Relaxed structures: amorphous B0.8Sr0.2O1.4 on 4H-SiC

The learned potential PET-MAD made the insulator by melting and quenching. DFT then relaxed each cell, the stacks only partly.

A periodic stack with two interfaces, and hydrogen caps where the channel is cut (B40C120H24O82Si120Sr10), relaxed in r2SCAN:
396
Lattice="9.2284 5.328 0 -9.2284 5.328 0 0 0 52.1834" pbc="T T T"
Si -1.508 2.703 0.046
Si 6.181 5.37 0.028
Si -6.098 5.314 0.063
Si -3.115 5.311 0.06
Si 4.658 7.931 0.072
C -0.001 7.097 0.514
C -7.672 4.447 0.605
C 1.527 4.404 0.563
C 4.622 4.46 0.596
C -6.117 7.112 0.592
C 3.071 7.091 0.612
C -1.513 9.773 0.563
C -3.025 1.786 0.687
C 0.003 1.781 0.669
C -4.609 4.384 0.68
C -1.564 4.46 0.668
C -3.074 7.082 0.668
Si -3.063 1.779 2.544
Si -0.001 1.776 2.529
Si 3.083 1.781 2.502
Si -7.688 4.441 2.508
Si -4.612 4.426 2.545
Si -1.545 4.446 2.531
Si 1.535 4.429 2.488
Si 4.613 4.442 2.5
Si -3.074 7.098 2.526
Si -0.003 7.1 2.47
Si 3.072 7.101 2.509
Si -1.532 9.77 2.491
C -1.538 0.888 3.142
C 1.538 0.888 3.142
C -6.152 3.552 3.142
C -3.076 3.552 3.142
C 0 3.552 3.142
C 3.076 3.552 3.142
C 6.152 3.552 3.142
C -4.614 6.216 3.142
C -1.538 6.216 3.142
C 1.538 6.216 3.142
C 4.614 6.216 3.142
C 0 8.88 3.142
Si -1.538 0.888 5.036
Si 1.538 0.888 5.036
Si -6.152 3.552 5.036
Si -3.076 3.552 5.036
Si 0 3.552 5.036
Si 3.076 3.552 5.036
Si 6.152 3.552 5.036
Si -4.614 6.216 5.036
Si -1.538 6.216 5.036
Si 1.538 6.216 5.036
Si 4.614 6.216 5.036
Si 0 8.88 5.036
C -3.076 1.776 5.666
C 0 1.776 5.666
C 3.076 1.776 5.666
C -7.69 4.44 5.666
C -4.614 4.44 5.666
C -1.538 4.44 5.666
C 1.538 4.44 5.666
C 4.614 4.44 5.666
C 7.69 4.44 5.666
C -3.076 7.104 5.666
C 0 7.104 5.666
C 3.076 7.104 5.666
Si -3.076 1.776 7.554
Si 0 1.776 7.554
Si 3.076 1.776 7.554
Si -7.69 4.44 7.554
Si -4.614 4.44 7.554
Si -1.538 4.44 7.554
Si 1.538 4.44 7.554
Si 4.614 4.44 7.554
Si 7.69 4.44 7.554
Si -3.076 7.104 7.554
Si 0 7.104 7.554
Si 3.076 7.104 7.554
C 0 0 8.178
C -4.614 2.664 8.178
C -1.538 2.664 8.178
C 1.538 2.664 8.178
C 4.614 2.664 8.178
C -6.152 5.328 8.178
C -3.076 5.328 8.178
C 0 5.328 8.178
C 3.076 5.328 8.178
C 6.152 5.328 8.178
C -1.538 7.992 8.178
C 1.538 7.992 8.178
Si 0 0 10.071
Si -4.614 2.664 10.071
Si -1.538 2.664 10.071
Si 1.538 2.664 10.071
Si 4.614 2.664 10.071
Si -6.152 5.328 10.071
Si -3.076 5.328 10.071
Si 0 5.328 10.071
Si 3.076 5.328 10.071
Si 6.152 5.328 10.071
Si -1.538 7.992 10.071
Si 1.538 7.992 10.071
C -3.076 1.776 10.702
C 0 1.776 10.702
C 3.076 1.776 10.702
C -7.69 4.44 10.702
C -4.614 4.44 10.702
C -1.538 4.44 10.702
C 1.538 4.44 10.702
C 4.614 4.44 10.702
C 7.69 4.44 10.702
C -3.076 7.104 10.702
C 0 7.104 10.702
C 3.076 7.104 10.702
H -3.076 1.776 11.772
H 0 1.776 11.772
H 3.076 1.776 11.772
H -7.69 4.44 11.772
H -4.614 4.44 11.772
H -1.538 4.44 11.772
H 1.538 4.44 11.772
H 4.614 4.44 11.772
H 7.69 4.44 11.772
H -3.076 7.104 11.772
H 0 7.104 11.772
H 3.076 7.104 11.772
H -3.076 1.776 15.632
H 0 1.776 15.632
H 3.076 1.776 15.632
H -7.69 4.44 15.632
H -4.614 4.44 15.632
H -1.538 4.44 15.632
H 1.538 4.44 15.632
H 4.614 4.44 15.632
H 7.69 4.44 15.632
H -3.076 7.104 15.632
H 0 7.104 15.632
H 3.076 7.104 15.632
C -3.076 1.776 16.702
C 0 1.776 16.702
C 3.076 1.776 16.702
C -7.69 4.44 16.702
C -4.614 4.44 16.702
C -1.538 4.44 16.702
C 1.538 4.44 16.702
C 4.614 4.44 16.702
C 7.69 4.44 16.702
C -3.076 7.104 16.702
C 0 7.104 16.702
C 3.076 7.104 16.702
Si 0 0 17.333
Si -4.614 2.664 17.333
Si -1.538 2.664 17.333
Si 1.538 2.664 17.333
Si 4.614 2.664 17.333
Si -6.152 5.328 17.333
Si -3.076 5.328 17.333
Si 0 5.328 17.333
Si 3.076 5.328 17.333
Si 6.152 5.328 17.333
Si -1.538 7.992 17.333
Si 1.538 7.992 17.333
C 0 0 19.227
C -4.614 2.664 19.227
C -1.538 2.664 19.227
C 1.538 2.664 19.227
C 4.614 2.664 19.227
C -6.152 5.328 19.227
C -3.076 5.328 19.227
C 0 5.328 19.227
C 3.076 5.328 19.227
C 6.152 5.328 19.227
C -1.538 7.992 19.227
C 1.538 7.992 19.227
Si -3.076 1.776 19.85
Si 0 1.776 19.85
Si 3.076 1.776 19.85
Si -7.69 4.44 19.85
Si -4.614 4.44 19.85
Si -1.538 4.44 19.85
Si 1.538 4.44 19.85
Si 4.614 4.44 19.85
Si 7.69 4.44 19.85
Si -3.076 7.104 19.85
Si 0 7.104 19.85
Si 3.076 7.104 19.85
C -3.076 1.776 21.738
C 0 1.776 21.738
C 3.076 1.776 21.738
C -7.69 4.44 21.738
C -4.614 4.44 21.738
C -1.538 4.44 21.738
C 1.538 4.44 21.738
C 4.614 4.44 21.738
C 7.69 4.44 21.738
C -3.076 7.104 21.738
C 0 7.104 21.738
C 3.076 7.104 21.738
Si -1.538 0.888 22.369
Si 1.538 0.888 22.369
Si -6.152 3.552 22.369
Si -3.076 3.552 22.369
Si 0 3.552 22.369
Si 3.076 3.552 22.369
Si 6.152 3.552 22.369
Si -4.614 6.216 22.369
Si -1.538 6.216 22.369
Si 1.538 6.216 22.369
Si 4.614 6.216 22.369
Si 0 8.88 22.369
C -1.538 0.888 24.262
C 1.538 0.888 24.262
C -6.152 3.552 24.262
C -3.076 3.552 24.262
C 0 3.552 24.262
C 3.076 3.552 24.262
C 6.152 3.552 24.262
C -4.614 6.216 24.262
C -1.538 6.216 24.262
C 1.538 6.216 24.262
C 4.614 6.216 24.262
C 0 8.88 24.262
Si -3.081 1.785 24.916
Si -0.004 1.782 24.906
Si -4.612 4.438 24.866
Si -1.536 4.43 24.88
Si 1.546 4.446 24.907
Si 4.611 4.432 24.878
Si 7.689 4.449 24.887
Si -6.157 7.098 24.909
Si -3.076 7.108 24.869
Si 0.001 7.098 24.865
Si 3.064 7.107 24.923
Si 1.535 9.767 24.904
C -1.537 4.427 26.742
C 4.609 4.411 26.747
C -4.606 4.453 26.719
C -0.016 7.088 26.723
C -0.012 1.802 26.791
C 1.561 4.465 26.824
C 7.682 4.468 26.788
C -6.168 7.089 26.831
C -3.076 7.117 26.753
C 6.118 7.121 26.825
C 1.518 9.767 26.809
C 3.035 7.123 26.869
Si -3.059 5.327 27.292
Si -1.532 7.996 27.311
Si -0.003 0.047 27.398
Si -4.644 2.72 27.433
Si 1.52 2.683 27.422
Si -6.137 5.287 27.406
Si -0.027 5.322 27.358
Si 3.131 5.331 27.44
Si 6.116 5.334 27.358
Si -4.615 7.968 27.396
Si 1.442 7.996 27.449
Si -1.558 2.679 27.522
O -3.064 5.346 28.913
O -0.003 0.044 29.038
O 1.505 2.802 29.041
O -5.985 5.08 29.022
O 5.916 5.288 29.004
O -0.128 5.385 28.987
O -4.57 7.947 29.035
O -1.377 8.002 28.952
O -1.518 2.727 29.111
O -4.776 2.953 29.065
O 3.487 5.333 29.083
O 1.051 8.043 29.093
B -0.199 8.162 29.648
B -5.205 4.157 29.74
B 4.722 5.27 29.664
B -0.497 4.778 30.143
B -2.725 5.8 30.118
B -0.222 0.624 30.249
B 0.767 2.789 30.181
B -4.583 7.399 30.278
O 0.477 1.619 30.818
O 0.309 3.928 30.824
O -1.633 5.288 30.819
O -3.453 6.745 30.775
O -4.82 4.354 30.974
O -0.447 8.459 30.995
O 3.58 2.281 31.09
O 4.833 5.319 31.06
O 8.032 5.402 31.073
B -1.418 9.409 31.261
Sr -3.48 2.66 31.708
O -2.639 9.111 31.838
B 5.69 4.85 32.008
B 3.505 2.052 32.443
O 2.293 1.95 33.05
Sr -2.278 6.531 33.11
O 5.691 5.515 33.213
O -4.582 7.333 33.197
O 3.935 7.887 33.459
O -2.725 4.211 33.714
B 5.47 4.701 34.334
B 3.087 8.185 34.322
B 2.242 1.608 34.399
O 4.342 3.998 34.446
B -4.727 7.869 34.591
B -3.206 3.739 34.816
O 1.26 0.907 34.951
O 6.551 4.486 35.178
O -5.871 7.243 35.206
O -3.456 7.534 35.229
O -1.143 7.988 35.336
B -2.393 8.407 35.348
O 2.303 8.494 35.276
O -2.944 2.48 35.495
Sr -0.92 0.918 35.804
O -4.147 4.231 35.82
B -3.913 2.967 36.383
Sr -6.442 5.272 36.64
O -0.149 2.943 36.895
Sr 0.594 7.68 36.938
B 0.281 4.12 36.988
O 0.664 5.313 37.06
O 4.789 7.67 37.421
O 0.45 10.345 37.686
O 2.76 8.643 38.339
B 3.744 7.754 38.384
B 0.003 0.625 38.531
O -1.369 0.942 38.527
O -2.588 8.302 38.62
O 3.848 6.742 39.319
O -0.307 7.549 39.341
B 6.376 4.069 39.449
O 5.286 4.854 39.414
B -1.411 8.246 39.418
O 0.829 1.247 39.458
B 5.088 6.202 39.549
B -1.827 1.763 39.56
O 6.087 7.064 39.897
B 0.417 2.543 39.989
O -0.99 2.598 40.207
O 1.186 3.541 40.246
O -1.713 9.367 40.283
Sr 1.299 9.318 40.386
Sr 0.169 5.588 41.068
O 1.331 7.475 41.891
O -2.052 5.955 42.026
O -7.122 4.244 42.687
B -3.097 6.119 42.714
B 2.006 8.217 42.799
O -4.139 6.289 43.399
O 2.692 7.501 43.821
O 1.807 2.916 43.887
Sr -6.468 5.989 44.273
B 0.926 3.428 44.62
B 3.659 7.929 44.617
O 4.803 7.271 45.066
O -5.356 3.88 45.216
O 0.004 3.917 45.331
B -4.125 3.216 45.616
O 0.931 1.057 46.134
O -3.081 3.663 46.243
Sr -1.067 2.355 46.826
B 1.465 0.926 47.327
Sr -2.501 5.676 47.496
O -6.433 5.838 47.493
B -6.048 4.76 48.205
O 0.742 1.279 48.489
O -1.119 4.039 48.55
O -3.089 7.636 48.523
O 2.312 9.081 48.456
O -4.709 4.758 48.658
O 2.25 6.74 48.699
O 4.514 6.084 48.911
B 2.057 7.99 49.237
B 3.204 6.005 49.344
B -3.088 7.896 49.798
B 0.814 1.28 49.866
B -0.92 4 49.857
B -4.614 5.091 49.987
B 5.214 6.476 50.023
O 0.201 0.249 50.541
O 1.438 2.323 50.523
O -0.25 5.037 50.53
O 2.94 5.35 50.521
O -1.868 7.992 50.535
O 1.613 8.13 50.515
O -1.396 2.89 50.6
O -3.381 5.22 50.582
O -5.822 5.275 50.617
O 6.126 5.63 50.579
O 4.784 7.671 50.612
O -4.298 8.02 50.552
Si -0.041 5.281 52.137
Si -1.585 7.981 52.133
Si 1.554 8.005 52.138
Si 0.035 0.039 52.174
Si 1.535 2.601 52.161
Si 3.052 5.314 52.157
Si -4.551 8.005 52.16

A periodic stack with two interfaces, and hydrogen caps where the channel is cut (B40C120H24O82Si120Sr10), relaxed in r2SCAN:
396
Lattice="9.2284 5.328 0 -9.2284 5.328 0 0 0 49.9399" pbc="T T T"
Si -9.174 5.316 0.006
Si 0.029 5.315 0.05
Si -1.564 7.974 0.019
Si 3.047 5.357 0.11
Si 1.553 7.97 0.1
C 0.026 1.803 0.534
C 3.081 1.798 0.54
C -4.628 4.44 0.493
C 4.639 4.448 0.517
C -3.109 1.798 0.628
C -1.544 4.433 0.58
C -0.015 7.103 0.623
C -1.513 9.774 0.595
C 1.547 4.459 0.735
C -3.072 7.102 0.709
C 3.072 7.098 0.75
C 1.546 9.758 0.678
Si 0.01 1.784 2.479
Si 3.077 1.78 2.475
Si -7.688 4.438 2.534
Si -4.618 4.438 2.468
Si -1.541 4.437 2.499
Si 4.622 4.439 2.483
Si -3.077 7.102 2.54
Si -0.005 7.102 2.518
Si 6.141 7.109 2.511
Si -1.532 9.767 2.503
Si 1.539 4.44 2.561
Si 3.078 7.103 2.571
C -1.538 0.888 3.142
C 1.538 0.888 3.142
C -6.152 3.552 3.142
C -3.076 3.552 3.142
C 0 3.552 3.142
C 3.076 3.552 3.142
C 6.152 3.552 3.142
C -4.614 6.216 3.142
C -1.538 6.216 3.142
C 1.538 6.216 3.142
C 4.614 6.216 3.142
C 0 8.88 3.142
Si -1.538 0.888 5.036
Si 1.538 0.888 5.036
Si -6.152 3.552 5.036
Si -3.076 3.552 5.036
Si 0 3.552 5.036
Si 3.076 3.552 5.036
Si 6.152 3.552 5.036
Si -4.614 6.216 5.036
Si -1.538 6.216 5.036
Si 1.538 6.216 5.036
Si 4.614 6.216 5.036
Si 0 8.88 5.036
C -3.076 1.776 5.666
C 0 1.776 5.666
C 3.076 1.776 5.666
C -7.69 4.44 5.666
C -4.614 4.44 5.666
C -1.538 4.44 5.666
C 1.538 4.44 5.666
C 4.614 4.44 5.666
C 7.69 4.44 5.666
C -3.076 7.104 5.666
C 0 7.104 5.666
C 3.076 7.104 5.666
Si -3.076 1.776 7.554
Si 0 1.776 7.554
Si 3.076 1.776 7.554
Si -7.69 4.44 7.554
Si -4.614 4.44 7.554
Si -1.538 4.44 7.554
Si 1.538 4.44 7.554
Si 4.614 4.44 7.554
Si 7.69 4.44 7.554
Si -3.076 7.104 7.554
Si 0 7.104 7.554
Si 3.076 7.104 7.554
C 0 0 8.178
C -4.614 2.664 8.178
C -1.538 2.664 8.178
C 1.538 2.664 8.178
C 4.614 2.664 8.178
C -6.152 5.328 8.178
C -3.076 5.328 8.178
C 0 5.328 8.178
C 3.076 5.328 8.178
C 6.152 5.328 8.178
C -1.538 7.992 8.178
C 1.538 7.992 8.178
Si 0 0 10.071
Si -4.614 2.664 10.071
Si -1.538 2.664 10.071
Si 1.538 2.664 10.071
Si 4.614 2.664 10.071
Si -6.152 5.328 10.071
Si -3.076 5.328 10.071
Si 0 5.328 10.071
Si 3.076 5.328 10.071
Si 6.152 5.328 10.071
Si -1.538 7.992 10.071
Si 1.538 7.992 10.071
C -3.076 1.776 10.702
C 0 1.776 10.702
C 3.076 1.776 10.702
C -7.69 4.44 10.702
C -4.614 4.44 10.702
C -1.538 4.44 10.702
C 1.538 4.44 10.702
C 4.614 4.44 10.702
C 7.69 4.44 10.702
C -3.076 7.104 10.702
C 0 7.104 10.702
C 3.076 7.104 10.702
H -3.076 1.776 11.772
H 0 1.776 11.772
H 3.076 1.776 11.772
H -7.69 4.44 11.772
H -4.614 4.44 11.772
H -1.538 4.44 11.772
H 1.538 4.44 11.772
H 4.614 4.44 11.772
H 7.69 4.44 11.772
H -3.076 7.104 11.772
H 0 7.104 11.772
H 3.076 7.104 11.772
H -3.076 1.776 15.632
H 0 1.776 15.632
H 3.076 1.776 15.632
H -7.69 4.44 15.632
H -4.614 4.44 15.632
H -1.538 4.44 15.632
H 1.538 4.44 15.632
H 4.614 4.44 15.632
H 7.69 4.44 15.632
H -3.076 7.104 15.632
H 0 7.104 15.632
H 3.076 7.104 15.632
C -3.076 1.776 16.702
C 0 1.776 16.702
C 3.076 1.776 16.702
C -7.69 4.44 16.702
C -4.614 4.44 16.702
C -1.538 4.44 16.702
C 1.538 4.44 16.702
C 4.614 4.44 16.702
C 7.69 4.44 16.702
C -3.076 7.104 16.702
C 0 7.104 16.702
C 3.076 7.104 16.702
Si 0 0 17.333
Si -4.614 2.664 17.333
Si -1.538 2.664 17.333
Si 1.538 2.664 17.333
Si 4.614 2.664 17.333
Si -6.152 5.328 17.333
Si -3.076 5.328 17.333
Si 0 5.328 17.333
Si 3.076 5.328 17.333
Si 6.152 5.328 17.333
Si -1.538 7.992 17.333
Si 1.538 7.992 17.333
C 0 0 19.227
C -4.614 2.664 19.227
C -1.538 2.664 19.227
C 1.538 2.664 19.227
C 4.614 2.664 19.227
C -6.152 5.328 19.227
C -3.076 5.328 19.227
C 0 5.328 19.227
C 3.076 5.328 19.227
C 6.152 5.328 19.227
C -1.538 7.992 19.227
C 1.538 7.992 19.227
Si -3.076 1.776 19.85
Si 0 1.776 19.85
Si 3.076 1.776 19.85
Si -7.69 4.44 19.85
Si -4.614 4.44 19.85
Si -1.538 4.44 19.85
Si 1.538 4.44 19.85
Si 4.614 4.44 19.85
Si 7.69 4.44 19.85
Si -3.076 7.104 19.85
Si 0 7.104 19.85
Si 3.076 7.104 19.85
C -3.076 1.776 21.738
C 0 1.776 21.738
C 3.076 1.776 21.738
C -7.69 4.44 21.738
C -4.614 4.44 21.738
C -1.538 4.44 21.738
C 1.538 4.44 21.738
C 4.614 4.44 21.738
C 7.69 4.44 21.738
C -3.076 7.104 21.738
C 0 7.104 21.738
C 3.076 7.104 21.738
Si -1.538 0.888 22.369
Si 1.538 0.888 22.369
Si -6.152 3.552 22.369
Si -3.076 3.552 22.369
Si 0 3.552 22.369
Si 3.076 3.552 22.369
Si 6.152 3.552 22.369
Si -4.614 6.216 22.369
Si -1.538 6.216 22.369
Si 1.538 6.216 22.369
Si 4.614 6.216 22.369
Si 0 8.88 22.369
C -1.538 0.888 24.262
C 1.538 0.888 24.262
C -6.152 3.552 24.262
C -3.076 3.552 24.262
C 0 3.552 24.262
C 3.076 3.552 24.262
C 6.152 3.552 24.262
C -4.614 6.216 24.262
C -1.538 6.216 24.262
C 1.538 6.216 24.262
C 4.614 6.216 24.262
C 0 8.88 24.262
Si -0.003 1.78 24.922
Si -4.611 4.436 24.87
Si -1.532 4.444 24.895
Si 1.532 4.447 24.928
Si 4.614 4.435 24.869
Si -6.154 7.095 24.854
Si -3.077 7.096 24.905
Si 0.007 7.108 24.895
Si 3.088 7.107 24.896
Si 6.152 7.101 24.893
Si -1.541 9.765 24.912
Si 1.527 9.771 24.863
C -4.616 4.433 26.724
C 4.609 4.41 26.733
C -7.72 4.457 26.723
C -6.164 7.074 26.708
C -1.518 4.462 26.754
C -3.083 7.085 26.824
C 0.034 7.133 26.786
C 3.112 7.117 26.805
C 6.159 7.083 26.763
C -1.553 9.757 26.846
C -0.005 1.794 26.868
C 1.536 4.466 26.9
Si -6.152 5.296 27.288
Si -4.653 7.953 27.336
Si 1.576 2.647 27.41
Si -4.556 2.69 27.441
Si -1.576 2.703 27.439
Si -3.085 5.279 27.408
Si 3.132 5.346 27.389
Si 6.116 5.317 27.392
Si 9.211 5.332 27.437
Si -1.529 7.962 27.429
Si 1.587 8.033 27.35
Si -0.044 5.388 27.483
O -6.302 5.16 28.939
O 1.868 2.562 29.036
O 4.31 2.574 28.974
O -1.848 2.88 29.021
O -3.102 5.001 29.003
O 5.881 5.205 29.042
O 3.455 5.395 29.032
O 1.825 8.305 29
O -4.326 2.846 29.053
O 9.188 5.307 29.076
O -0.222 5.67 29.118
O -1.477 7.763 29.055
B -3.047 3.619 29.533
B -7.118 4.244 29.507
B 3.097 2.556 29.643
B 4.669 5.074 29.652
B -1.044 6.64 29.797
B 0.234 10.385 30.403
O -7.738 4.527 30.704
O 4.562 4.638 30.946
O 3.152 2.737 30.999
O -3.027 3.654 30.952
O -1.319 6.573 31.088
B 3.26 4.104 31.311
O 8.603 5.218 31.399
Sr 2.838 7.229 31.363
B -3.119 2.528 31.725
O 2.283 4.874 31.703
O -1.887 1.824 31.933
B 7.533 5.773 32.077
Sr -0.144 4.754 32.23
Sr -3.101 8.142 32.222
O 5 7.477 32.37
O 6.838 5.017 32.923
O 1.066 6.931 33.018
O 3.926 3.186 33.598
B 2.714 3.3 33.928
O -1.769 3.942 34.095
O 1.502 3.427 34.278
O -2.851 6.096 34.311
B 1.388 7.173 34.253
Sr 6.204 6.876 34.407
B -2.795 4.688 34.465
O 2.296 8.201 34.636
O -3.969 4.085 34.987
O 0.897 6.397 35.329
B -3.523 6.759 35.326
O -3.139 8.05 35.541
B -4.844 4.847 35.724
O -4.617 6.188 35.924
B 2.499 8.553 35.938
Sr -0.219 3.689 36.152
O 6.496 4.939 36.188
O -5.943 4.276 36.296
B -2.901 8.944 36.528
O -1.632 1.658 36.56
B 1.164 6.721 36.627
O -2.05 5.109 36.867
O 1.892 7.838 36.959
B 7.174 5.854 37.073
O 0.696 5.844 37.546
O -2.766 8.566 37.841
O 1.335 3.038 38.059
B -2.142 5.286 38.156
O 7.255 5.42 38.403
B 6.804 4.187 38.796
O -3.359 5.508 38.832
B 0.189 5.841 38.833
B 1.949 2.431 38.931
O -1.04 5.322 39.047
O 2.558 1.751 39.838
O 0.95 6.309 39.862
B -3.868 5.03 39.976
O -2.507 9.189 40.117
O 4.634 2.767 40.261
B -5.331 6.967 40.267
O -3.543 3.823 40.523
O -4.924 5.71 40.568
B -3.306 8.283 40.759
B 0.43 6.39 41.189
O -0.848 6.88 41.261
Sr 3.073 7.642 41.621
B -2.996 3.292 41.684
O -2.966 7.615 41.89
O -3.741 2.231 42.135
O -1.869 3.756 42.23
O 1.272 6.173 42.176
B -1.874 6.81 42.152
B -1.339 4.625 43.191
O -1.937 5.918 43.173
O 4.017 6.17 43.261
B 5.233 6.702 43.268
O 3.058 2.431 43.388
O 2.375 9.037 43.503
B 1.119 9.188 43.686
O -0.115 9.298 43.814
Sr 2.076 4.585 43.865
O -0.411 4.288 44.053
O 6.206 6.558 44.207
B -5.215 7.518 44.204
O 4.985 3.078 44.819
O -4.771 6.318 44.965
B -2.753 1.977 45.328
B -3.881 7.265 45.495
O -3.142 3.234 45.551
Sr -5.518 3.996 45.746
O 0.319 6.909 45.803
Sr -0.84 9.107 46.148
B 1.432 6.37 46.214
O -2.032 1.212 46.287
O -7.779 4.75 46.321
Sr -1.275 4.867 46.285
O 1.51 4.924 46.426
O -2.866 7.093 46.375
O 2.672 7.017 46.462
B -2.182 1.357 47.632
B -7.735 5.088 47.587
B 1.532 4.622 47.833
B -3.002 7.116 47.85
B 2.87 7.101 47.874
O -1.724 2.505 48.269
O 1.744 3.256 48.279
O -8.965 5.216 48.303
O -6.508 5.301 48.26
O 6.494 5.61 48.3
O -2.937 5.679 48.294
O 4.174 7.642 48.294
O -4.232 7.759 48.284
O -1.787 7.851 48.33
O 0.248 5.146 48.374
O 2.732 5.556 48.412
O 1.756 7.847 48.434
Si -1.568 2.651 49.93
Si 1.583 2.779 49.867
Si -6.208 5.335 49.89
Si -3.062 5.375 49.914
Si 6.206 5.376 49.918
Si 4.53 7.941 49.902
Si -4.554 7.959 49.88
